Relaxed structures from a DFT study of F on O's site in amorphous In-Ga-Zn oxide (In:Ga:Zn = 10:1:1)

They can include metastable forms and reference structures, such as a clean host or a free molecule. Learned potentials proposed many of the starting structures, and made any amorphous part.

A periodic cell (FGa6In60O104Zn6, charge +1), relaxed in r2SCAN:
177
Lattice="13.3122 0 0 0 13.3122 0 0 0 13.3122" pbc="T T T"
In 12.081 8.746 0.326
In 2.228 2.782 0.421
Zn 7.141 5.966 0.48
O 2.908 0.717 0.59
O 10.022 8.151 0.72
In 9.999 3.668 0.81
In 7.439 12.519 0.833
O 6.442 4.094 0.893
O 9.083 5.578 0.872
O 5.811 9.252 0.937
Zn 4.781 10.915 0.862
O 1.169 11.693 0.944
In 8.022 8.859 0.973
O 6.218 0.941 1.06
O 10.993 1.735 1.101
O 3.658 4.17 1.073
O 3.34 8.119 1.148
Zn 12.936 1.963 1.222
In 2.687 6.127 1.187
In 12.368 12.171 1.277
Ga 7.305 2.481 1.361
In 1.913 9.721 1.446
O 11.826 4.654 1.554
O 8.259 10.751 1.589
O 12.476 7.356 1.828
O 12.01 10.244 1.839
In 10.646 6.495 2.005
O 0.155 0.376 2.191
O 7.137 7.288 2.245
O 3.449 11.061 2.174
O 1.255 2.853 2.301
O 8.846 2.905 2.485
In 5.062 7.985 2.48
In 2.218 12.909 2.529
In 5.297 4.34 2.72
O 8.155 13.302 2.736
O 1.48 5.882 2.911
In 9.962 1.134 2.956
O 4.216 6.163 3
O 6.359 2.541 3.108
O 5.965 11.777 3.11
O 11.073 12.635 3.082
In 13.141 4.142 3.231
O 1.451 9.066 3.413
In 5.914 0.543 3.519
O 3.81 0.593 3.602
In 0.137 7.504 3.599
In 8.026 11.315 3.574
Ga 7.839 6.492 3.736
O 9.657 6.347 3.791
In 11.351 10.504 3.804
O 11.813 2.42 3.911
In 2.514 2.367 4.146
O 9.426 9.767 4.134
In 4.35 10.939 4.146
In 12.707 0.391 4.246
O 3.928 3.856 4.208
O 6.902 4.974 4.206
Ga 2.81 5.356 4.184
O 4.866 8.936 4.303
O 1.401 0.681 4.513
O 12.472 5.817 4.459
O 2.372 11.543 4.53
In 7.8 2.932 4.67
O 1.302 4.018 4.82
O 12.294 8.884 4.854
O 12.792 11.622 4.944
O 9.359 1.336 4.989
In 1.003 10.09 5.235
O 7.424 7.386 5.312
O 6.56 1.153 5.491
In 10.646 5.617 5.5
O 7.73 11.48 5.584
O 2.679 6.306 5.744
O 9.403 3.954 5.822
In 2.853 13.131 5.824
In 8.769 8.852 5.863
In 11.057 2.445 5.971
In 4.153 7.986 6.011
O 4.662 11.755 6.149
O 3.231 1.813 6.236
In 0.561 5.397 6.222
O 12.25 0.753 6.294
In 6.721 5.658 6.374
In 8.727 13.234 6.409
O 2.583 9.303 6.519
O 6.882 3.555 6.636
O 10.157 7.364 6.649
O 11.938 4.344 6.707
In 5.228 2.265 6.796
O 0.33 7.362 6.844
In 11.962 8.533 6.99
O 10.308 11.845 7.015
O 5.025 6.462 7.086
In 12.4 12.063 7.051
O 0.102 10.148 7.234
In 6.509 10.87 7.22
Zn 2.24 2.847 7.616
Zn 3.394 5.432 7.604
O 5.108 9.265 7.588
O 9.78 1.632 7.664
O 8.155 9.539 7.688
O 2.174 12.395 7.7
In 3.583 10.829 7.795
In 8.646 3.418 7.91
O 1.22 4.448 7.932
O 4.08 3.687 7.993
O 7.989 5.536 8.086
O 7.641 12.541 8.064
In 1.489 8.462 8.203
O 5.391 1.428 8.72
In 9.752 6.463 8.66
In 9.596 10.774 8.659
In 12.467 4.506 8.849
O 11.819 6.582 8.83
O 11.2 9.43 8.758
O 2.82 6.829 8.854
O 12.7 12.869 9.013
O 5.257 11.696 9.068
Ga 6.309 13.257 9.125
In 11.117 1.087 9.207
O 10.246 4.35 9.16
O 2.269 1.883 9.32
O 12.618 2.497 9.431
In 4.534 8.06 9.419
O 2.945 9.668 9.424
In 1.552 13.2 9.499
O 6.405 7.203 9.726
O 7.8 3.199 9.849
In 4.193 2.728 9.978
In 6.86 5.198 9.98
O 10.267 12.446 10.095
O 0.62 8.102 10.167
In 11.808 8.097 10.313
O 9.552 7.679 10.364
O 8.337 10.548 10.381
O 4.963 4.675 10.572
In 7.59 8.63 10.64
O 7.198 0.115 10.736
O 0.312 4.803 10.673
Ga 9.601 3.772 10.841
In 1.808 6.279 10.778
O 10.05 1.908 10.863
In 0.88 2.65 10.875
O 0.997 11.333 10.886
In 12.29 11.921 10.91
Ga 8.597 12.245 11.001
O 5.568 9.325 11.052
In 4.745 11.233 11.084
O 3.623 13.027 11.222
O 3.249 7.706 11.343
O 0.782 0.574 11.351
Zn 7.4 2.002 11.365
O 8.407 5.168 11.401
In 1.838 9.43 11.369
F 11.68 9.918 11.637
O 2.879 3.183 11.744
O 5.483 2.295 11.797
O 10.8 4.334 12.233
O 11.771 7.042 12.199
In 9.634 6.632 12.311
In 1.952 12.527 12.5
In 4.859 4.276 12.615
O 7.71 7.727 12.572
O 3.33 10.489 12.556
In 10.244 0.912 12.652
In 12.77 5.053 12.744
In 4.742 8.209 12.696
O 8.942 12.613 12.747
O 11.8 12.794 12.715
In 4.777 0.647 12.83
O 1.432 5.829 12.888
O 5.738 12.009 12.908
O 0.229 2.984 12.977
O 8.467 2.295 13.104
O 0.761 9.061 13.149
O 5.24 6.286 13.299

A periodic cell (FGa6In60O104Zn6, charge +1), relaxed in HSE06:
177
Lattice="13.3122 0 0 0 13.3122 0 0 0 13.3122" pbc="T T T"
In 12.077 8.746 0.339
In 2.232 2.791 0.419
Zn 7.145 5.961 0.482
O 2.905 0.737 0.577
O 10.019 8.155 0.742
In 10.008 3.66 0.807
O 9.097 5.573 0.848
In 7.454 12.523 0.825
O 6.428 4.092 0.892
O 5.796 9.213 0.945
Zn 4.788 10.886 0.865
O 1.186 11.702 0.926
O 3.639 4.199 1.044
In 8.017 8.848 0.991
O 6.23 0.935 1.054
O 10.998 1.729 1.099
Zn 12.941 1.966 1.236
In 2.647 6.126 1.184
O 3.325 8.097 1.158
In 12.386 12.182 1.28
Ga 7.312 2.481 1.351
In 1.92 9.725 1.439
O 11.825 4.654 1.561
O 8.185 10.735 1.617
O 12.449 7.37 1.845
O 11.983 10.269 1.825
In 10.639 6.485 1.995
O 0.185 0.365 2.205
O 3.448 11.057 2.174
O 1.234 2.869 2.293
O 7.138 7.271 2.255
O 8.856 2.897 2.466
In 5.054 7.966 2.484
In 2.226 12.908 2.509
In 5.288 4.329 2.715
O 8.183 13.297 2.7
O 1.477 5.909 2.916
In 9.959 1.14 2.966
O 4.224 6.15 2.989
O 6.368 2.548 3.082
O 11.095 12.659 3.081
In 13.13 4.149 3.237
O 5.945 11.822 3.152
O 1.409 9.095 3.398
In 5.86 0.576 3.509
O 3.762 0.63 3.554
In 0.126 7.515 3.594
In 8.013 11.357 3.585
Ga 7.842 6.453 3.733
O 9.661 6.321 3.781
In 11.357 10.51 3.794
O 11.807 2.414 3.918
In 12.708 0.387 4.249
In 2.482 2.368 4.154
O 3.892 3.849 4.162
O 6.896 4.953 4.222
Ga 2.805 5.362 4.176
O 9.431 9.827 4.179
In 4.343 10.943 4.15
O 4.837 8.936 4.291
O 12.475 5.826 4.466
O 2.377 11.566 4.529
O 1.379 0.702 4.574
In 7.763 2.914 4.696
O 1.29 4.035 4.807
O 12.289 8.885 4.848
O 12.785 11.616 4.941
O 9.324 1.329 5.001
In 1.011 10.11 5.227
O 7.461 7.354 5.311
O 6.46 1.234 5.447
In 10.646 5.595 5.493
O 7.716 11.588 5.57
O 2.678 6.31 5.735
O 9.397 3.943 5.824
In 8.808 8.801 5.848
In 2.839 13.137 5.84
In 11.042 2.44 5.963
In 4.153 8.002 6.015
O 3.234 1.811 6.239
In 0.559 5.4 6.217
O 4.648 11.751 6.151
O 12.197 0.729 6.279
In 6.743 5.653 6.389
O 2.583 9.308 6.519
In 8.8 13.215 6.451
O 10.188 7.338 6.649
O 6.889 3.56 6.677
O 11.933 4.331 6.693
In 5.215 2.283 6.821
O 0.326 7.35 6.881
O 5.037 6.465 7.035
In 11.981 8.535 6.965
In 12.395 12.059 7.046
O 10.321 11.827 7.06
O 0.101 10.157 7.212
In 6.522 10.898 7.184
Zn 2.239 2.845 7.631
Zn 3.413 5.449 7.595
O 5.12 9.284 7.584
O 8.172 9.577 7.613
O 9.794 1.631 7.678
O 2.197 12.397 7.719
In 3.599 10.831 7.807
In 8.654 3.415 7.923
O 1.2 4.442 7.912
O 4.066 3.693 8.004
O 7.608 12.565 8.043
O 8.007 5.541 8.101
In 1.504 8.456 8.2
O 5.388 1.438 8.736
In 9.776 6.439 8.674
O 11.206 9.378 8.734
In 9.617 10.719 8.669
In 12.479 4.485 8.839
O 11.823 6.538 8.872
O 2.836 6.837 8.859
O 12.699 12.864 9.011
O 5.245 11.699 9.096
Ga 6.295 13.255 9.13
In 11.13 1.09 9.217
O 10.258 4.324 9.153
O 2.276 1.875 9.332
O 12.634 2.49 9.436
In 4.534 8.077 9.431
O 2.939 9.658 9.413
In 1.529 13.209 9.485
O 6.397 7.207 9.728
O 7.833 3.205 9.868
In 4.196 2.732 9.988
In 6.892 5.211 9.994
O 10.283 12.421 10.094
O 0.623 8.111 10.162
O 9.546 7.683 10.346
In 11.816 8.078 10.308
O 8.338 10.534 10.36
O 5.019 4.641 10.576
O 7.214 0.105 10.722
O 0.329 4.799 10.666
In 7.581 8.624 10.652
Ga 9.622 3.759 10.842
In 1.785 6.299 10.779
O 10.085 1.891 10.875
In 0.894 2.65 10.877
O 0.996 11.339 10.899
In 12.296 11.929 10.921
Ga 8.61 12.234 10.983
O 5.563 9.314 11.064
In 4.757 11.226 11.108
O 0.79 0.575 11.336
O 3.229 7.707 11.344
O 3.636 13.001 11.269
Zn 7.386 1.994 11.361
O 8.454 5.188 11.379
In 1.83 9.437 11.373
F 11.689 9.916 11.612
O 2.881 3.196 11.738
O 5.469 2.28 11.813
O 10.821 4.3 12.24
O 11.755 7.05 12.201
In 9.634 6.658 12.308
In 1.948 12.546 12.491
In 4.863 4.278 12.611
O 7.744 7.753 12.574
O 3.349 10.44 12.556
In 10.241 0.902 12.662
In 12.768 5.033 12.726
In 4.71 8.205 12.701
O 8.942 12.604 12.733
O 11.803 12.791 12.723
In 4.779 0.638 12.849
O 1.397 5.852 12.886
O 5.742 12.003 12.928
O 0.249 2.98 12.972
O 8.473 2.295 13.095
O 5.271 6.289 13.244
O 0.75 9.079 13.157

A periodic cell (FGa6In60O104Zn6, charge -1), relaxed in r2SCAN:
177
Lattice="13.3122 0 0 0 13.3122 0 0 0 13.3122" pbc="T T T"
O 4.991 6.312 0.085
In 12.075 8.719 0.331
In 2.245 2.767 0.41
Zn 7.078 6.005 0.512
O 2.937 0.734 0.626
O 10.016 8.133 0.725
In 10.041 3.624 0.757
In 7.555 12.502 0.821
O 6.465 4.145 0.87
O 9.127 5.524 0.868
In 8.021 8.904 0.869
O 1.19 11.719 0.935
O 11.015 1.672 1.045
O 5.819 9.249 1.005
O 6.297 0.938 1.065
O 3.696 4.092 1.116
Zn 12.952 1.973 1.212
In 2.804 6.111 1.154
Zn 5.024 11.016 1.205
In 12.381 12.169 1.213
Ga 7.344 2.512 1.315
O 3.315 8.151 1.259
In 1.943 9.764 1.405
O 11.858 4.62 1.558
O 8.271 10.74 1.696
O 12.475 7.338 1.827
O 12.005 10.25 1.815
In 10.652 6.456 1.994
O 0.15 0.373 2.169
O 7.135 7.251 2.235
O 3.434 11.094 2.217
O 1.284 2.835 2.307
O 8.886 2.894 2.453
In 5.087 7.982 2.533
In 2.23 12.938 2.522
In 5.312 4.323 2.721
O 8.147 13.297 2.767
In 9.974 1.121 2.931
O 1.538 5.876 2.888
O 4.263 6.152 3.042
O 6.393 2.551 3.068
O 5.911 11.749 3.072
O 11.086 12.634 3.05
In 13.182 4.132 3.222
O 1.428 9.109 3.39
In 5.945 0.547 3.475
O 3.843 0.613 3.585
In 0.184 7.492 3.567
In 8.008 11.304 3.621
Ga 7.855 6.447 3.699
O 9.679 6.359 3.799
In 11.359 10.501 3.779
O 11.834 2.413 3.908
In 2.56 2.366 4.138
In 12.717 0.382 4.227
O 3.969 3.858 4.247
O 6.936 4.932 4.199
Ga 2.842 5.36 4.19
O 9.449 9.803 4.196
In 4.306 10.957 4.212
O 4.867 8.961 4.343
O 12.509 5.806 4.446
O 1.416 0.692 4.483
O 2.338 11.562 4.574
In 7.823 2.936 4.653
O 1.337 4.012 4.816
O 12.301 8.859 4.827
O 12.775 11.617 4.938
O 9.379 1.361 4.962
In 0.987 10.081 5.237
O 7.407 7.344 5.265
O 6.572 1.193 5.459
In 10.681 5.579 5.489
O 7.587 11.636 5.549
O 9.423 3.943 5.818
O 2.687 6.31 5.751
In 8.825 8.721 5.816
In 2.786 13.139 5.88
In 11.081 2.421 5.983
In 4.164 8.001 6.056
O 3.239 1.812 6.242
In 0.589 5.377 6.22
O 4.612 11.782 6.193
O 12.316 0.754 6.291
In 8.637 0.002 6.379
In 6.753 5.646 6.376
O 2.572 9.307 6.521
O 6.904 3.552 6.652
O 11.97 4.332 6.706
O 10.174 7.276 6.654
In 5.241 2.266 6.807
O 0.317 7.327 6.862
O 10.26 11.956 6.944
In 11.956 8.506 6.955
In 12.361 12.052 7.044
O 5.051 6.446 7.071
O 0.075 10.135 7.229
In 6.485 10.881 7.222
O 8.127 9.563 7.502
Zn 2.249 2.839 7.64
Zn 3.424 5.433 7.619
O 5.085 9.28 7.615
O 9.802 1.642 7.66
O 2.101 12.402 7.736
In 8.677 3.433 7.917
O 1.225 4.443 7.946
In 3.551 10.857 7.853
O 4.087 3.684 8.002
O 7.54 12.616 8.009
O 8.025 5.56 8.09
In 1.495 8.431 8.198
In 9.508 10.831 8.523
O 11.041 9.406 8.598
O 5.379 1.432 8.733
In 9.761 6.519 8.746
In 12.463 4.526 8.863
O 11.813 6.647 8.95
O 2.851 6.825 8.854
O 10.278 4.362 9.135
O 5.182 11.695 9.126
O 12.606 12.754 9.059
In 11.121 1.003 9.221
Ga 6.252 13.234 9.168
O 2.273 1.86 9.324
O 12.617 2.476 9.416
O 2.917 9.635 9.41
In 4.558 8.072 9.476
In 1.376 13.2 9.529
O 7.816 3.195 9.843
O 6.458 7.258 9.758
In 4.205 2.725 9.996
In 6.904 5.243 9.983
O 8.027 10.639 9.994
O 10.153 12.38 10.069
O 0.626 8.103 10.157
In 11.788 8.305 10.349
O 9.537 7.78 10.436
O 5.02 4.681 10.569
O 0.325 4.81 10.675
O 7.131 0.07 10.784
O 10.059 1.888 10.824
Ga 9.657 3.752 10.816
In 1.801 6.304 10.79
In 7.589 8.723 10.791
In 0.899 2.697 10.857
O 1.027 11.404 10.879
In 12.106 11.392 10.88
Ga 8.504 12.104 10.998
O 5.537 9.313 11.114
In 4.79 11.235 11.204
Zn 7.418 1.975 11.346
O 8.522 5.181 11.307
O 3.239 7.71 11.343
In 1.825 9.472 11.331
O 3.702 13.02 11.339
O 0.883 0.693 11.418
O 2.908 3.263 11.74
O 5.495 2.305 11.825
O 10.871 4.266 12.207
O 11.775 7.034 12.211
In 9.632 6.635 12.328
F 8.229 10.089 12.409
In 1.949 12.566 12.493
In 10.353 0.841 12.554
In 4.847 4.293 12.609
O 7.619 7.5 12.641
O 3.327 10.38 12.579
O 11.85 12.665 12.597
O 8.965 12.653 12.686
In 12.793 5.077 12.758
In 4.614 8.322 12.78
In 4.831 0.643 12.886
O 1.459 5.849 12.906
O 0.257 3.018 12.992
O 5.767 11.988 13.031
O 8.491 2.31 13.069
O 0.724 9.119 13.12

A periodic cell (FGa6In60O104Zn6, charge -1), relaxed in HSE06:
177
Lattice="13.3122 0 0 0 13.3122 0 0 0 13.3122" pbc="T T T"
O 4.978 6.315 0.066
In 12.072 8.717 0.344
In 2.239 2.786 0.409
Zn 7.069 6.011 0.518
O 2.921 0.764 0.616
In 10.047 3.617 0.747
O 10.005 8.137 0.733
O 9.142 5.518 0.839
In 7.565 12.51 0.805
O 6.451 4.148 0.868
In 8.011 8.897 0.872
O 1.205 11.73 0.922
O 11.018 1.666 1.037
O 5.805 9.217 1.017
O 6.303 0.939 1.06
O 3.682 4.108 1.101
In 2.791 6.111 1.145
Zn 12.95 1.981 1.224
In 12.394 12.174 1.219
Ga 7.351 2.517 1.305
O 3.301 8.138 1.276
Zn 5.065 11.003 1.257
In 1.96 9.773 1.39
O 11.858 4.621 1.56
O 8.186 10.729 1.712
O 12.44 7.352 1.846
O 11.97 10.27 1.801
In 10.639 6.446 1.979
O 0.169 0.364 2.174
O 7.132 7.233 2.248
O 3.434 11.102 2.223
O 1.257 2.849 2.301
O 8.897 2.886 2.431
In 5.08 7.963 2.537
In 2.239 12.947 2.505
In 5.302 4.312 2.718
O 8.165 13.296 2.733
In 9.969 1.129 2.939
O 1.54 5.9 2.884
O 6.407 2.561 3.046
O 4.271 6.138 3.033
O 5.894 11.782 3.111
O 11.098 12.656 3.051
In 13.171 4.145 3.224
O 1.391 9.138 3.372
In 5.91 0.576 3.463
O 3.813 0.651 3.533
In 0.182 7.501 3.553
In 8.013 11.343 3.623
Ga 7.858 6.416 3.703
O 9.681 6.32 3.783
In 11.37 10.503 3.771
O 11.823 2.405 3.909
In 2.532 2.365 4.145
In 12.719 0.38 4.221
O 3.935 3.851 4.207
O 6.93 4.917 4.222
Ga 2.836 5.365 4.179
O 9.46 9.85 4.226
In 4.299 10.956 4.22
O 4.843 8.957 4.335
O 1.408 0.694 4.511
O 12.515 5.817 4.451
O 2.351 11.573 4.592
In 7.79 2.921 4.681
O 1.324 4.024 4.8
O 12.305 8.859 4.817
O 12.771 11.613 4.928
O 9.342 1.352 4.974
In 0.995 10.095 5.229
O 7.452 7.321 5.271
O 6.482 1.258 5.421
In 10.681 5.564 5.482
O 7.599 11.704 5.535
O 2.682 6.311 5.74
O 9.419 3.933 5.819
In 8.856 8.702 5.805
In 2.777 13.142 5.899
In 11.067 2.418 5.971
In 4.166 8.016 6.063
O 3.238 1.807 6.244
In 0.587 5.379 6.212
O 4.611 11.771 6.198
O 12.274 0.737 6.267
In 6.779 5.643 6.39
In 8.707 13.289 6.426
O 2.57 9.303 6.526
O 10.201 7.263 6.644
O 6.91 3.555 6.693
O 11.966 4.322 6.687
In 5.23 2.276 6.829
O 0.311 7.312 6.902
In 11.977 8.509 6.923
O 5.063 6.446 7.014
O 10.271 11.929 6.986
In 12.357 12.05 7.033
O 0.071 10.146 7.2
In 6.497 10.902 7.179
O 8.141 9.601 7.444
Zn 3.443 5.447 7.602
O 5.099 9.298 7.613
O 9.816 1.635 7.668
Zn 2.248 2.837 7.657
O 2.137 12.406 7.757
In 8.689 3.427 7.928
O 1.205 4.437 7.924
In 3.571 10.856 7.871
O 4.077 3.688 8.011
O 7.495 12.632 7.987
O 8.045 5.566 8.103
In 1.512 8.418 8.198
In 9.538 10.772 8.541
O 11.046 9.347 8.568
O 5.372 1.439 8.748
In 9.784 6.502 8.762
In 12.474 4.513 8.852
O 2.869 6.828 8.855
O 11.813 6.607 9.001
O 12.615 12.757 9.038
O 10.294 4.335 9.12
In 11.144 1.004 9.226
O 5.159 11.7 9.175
Ga 6.229 13.228 9.174
O 2.281 1.855 9.338
O 12.635 2.476 9.411
O 2.912 9.624 9.403
In 4.552 8.085 9.497
In 1.364 13.201 9.521
O 6.443 7.258 9.766
O 7.854 3.199 9.862
In 4.208 2.732 10.005
In 6.937 5.255 9.995
O 8.064 10.621 9.999
O 10.171 12.37 10.056
O 0.632 8.11 10.152
In 11.793 8.302 10.345
O 9.529 7.789 10.424
O 5.082 4.647 10.583
O 0.344 4.808 10.667
O 7.145 0.068 10.765
O 10.107 1.875 10.834
Ga 9.683 3.739 10.809
In 1.782 6.321 10.794
In 7.579 8.717 10.796
In 0.91 2.702 10.853
O 1.036 11.415 10.889
In 12.109 11.371 10.897
Ga 8.522 12.116 10.969
O 5.534 9.307 11.126
In 4.784 11.223 11.246
Zn 7.4 1.974 11.347
O 8.581 5.207 11.265
O 3.225 7.703 11.339
In 1.813 9.478 11.332
O 0.87 0.701 11.394
O 3.693 12.988 11.398
O 2.911 3.278 11.736
O 5.474 2.284 11.84
O 10.893 4.234 12.209
O 11.764 7.042 12.221
In 9.632 6.658 12.324
F 8.197 10.084 12.421
In 1.916 12.606 12.49
In 10.364 0.828 12.557
In 4.844 4.292 12.61
O 7.63 7.498 12.642
O 3.338 10.31 12.584
O 11.852 12.649 12.609
In 12.791 5.064 12.74
O 8.964 12.657 12.669
In 4.581 8.326 12.787
In 4.819 0.637 12.913
O 1.436 5.862 12.908
O 0.272 3.018 12.986
O 8.49 2.32 13.057
O 0.711 9.141 13.128
O 5.758 11.989 13.06
